Relaxed structures: WSe2 on HfS2

In the stack, the two sheets are strained by up to about 3% to share a cell.

The stack (Hf7S14Se18W9), relaxed in r2SCAN+rVV10:
48
Lattice="9.7584 0 0 -4.8792 8.451 0 0 0 23.6633" pbc="T T F"
S 4.181 0.806 7.026
S 0.697 2.012 7.026
S 6.971 3.218 7.026
S 3.485 4.427 7.026
S 0 5.633 7.027
S -3.486 6.842 7.026
S 2.789 8.049 7.026
Hf 0 0 8.439
Hf 6.273 1.208 8.438
Hf 2.788 2.415 8.438
Hf -0.697 3.621 8.437
Hf 5.576 4.828 8.438
Hf 2.092 6.037 8.437
Hf -1.395 7.243 8.436
S 1.392 4.02 9.848
S -2.096 5.234 9.847
S 0.701 7.646 9.842
S 2.092 0.405 9.85
S 8.365 1.61 9.853
S 4.881 2.817 9.854
S 4.181 6.437 9.852
Se 0.312 2.048 13.305
Se 3.561 2.047 13.306
Se 6.813 2.048 13.306
Se -1.312 4.863 13.313
Se 1.939 4.869 13.311
Se 5.19 4.864 13.305
Se -2.943 7.677 13.309
Se 0.307 7.682 13.318
Se 3.561 7.684 13.307
W 0.31 0.17 14.995
W 3.561 0.17 14.998
W 6.815 0.171 14.997
W -1.316 2.985 14.996
W 1.937 2.988 14.995
W 5.188 2.987 14.995
W -2.943 5.802 14.997
W 0.311 5.804 15
W 3.564 5.805 14.996
Se 0.31 2.048 16.682
Se 3.563 2.049 16.683
Se 6.815 2.049 16.683
Se -1.316 4.864 16.684
Se 1.938 4.865 16.684
Se 5.189 4.865 16.683
Se -2.944 7.682 16.683
Se 0.31 7.683 16.685
Se 3.563 7.683 16.683
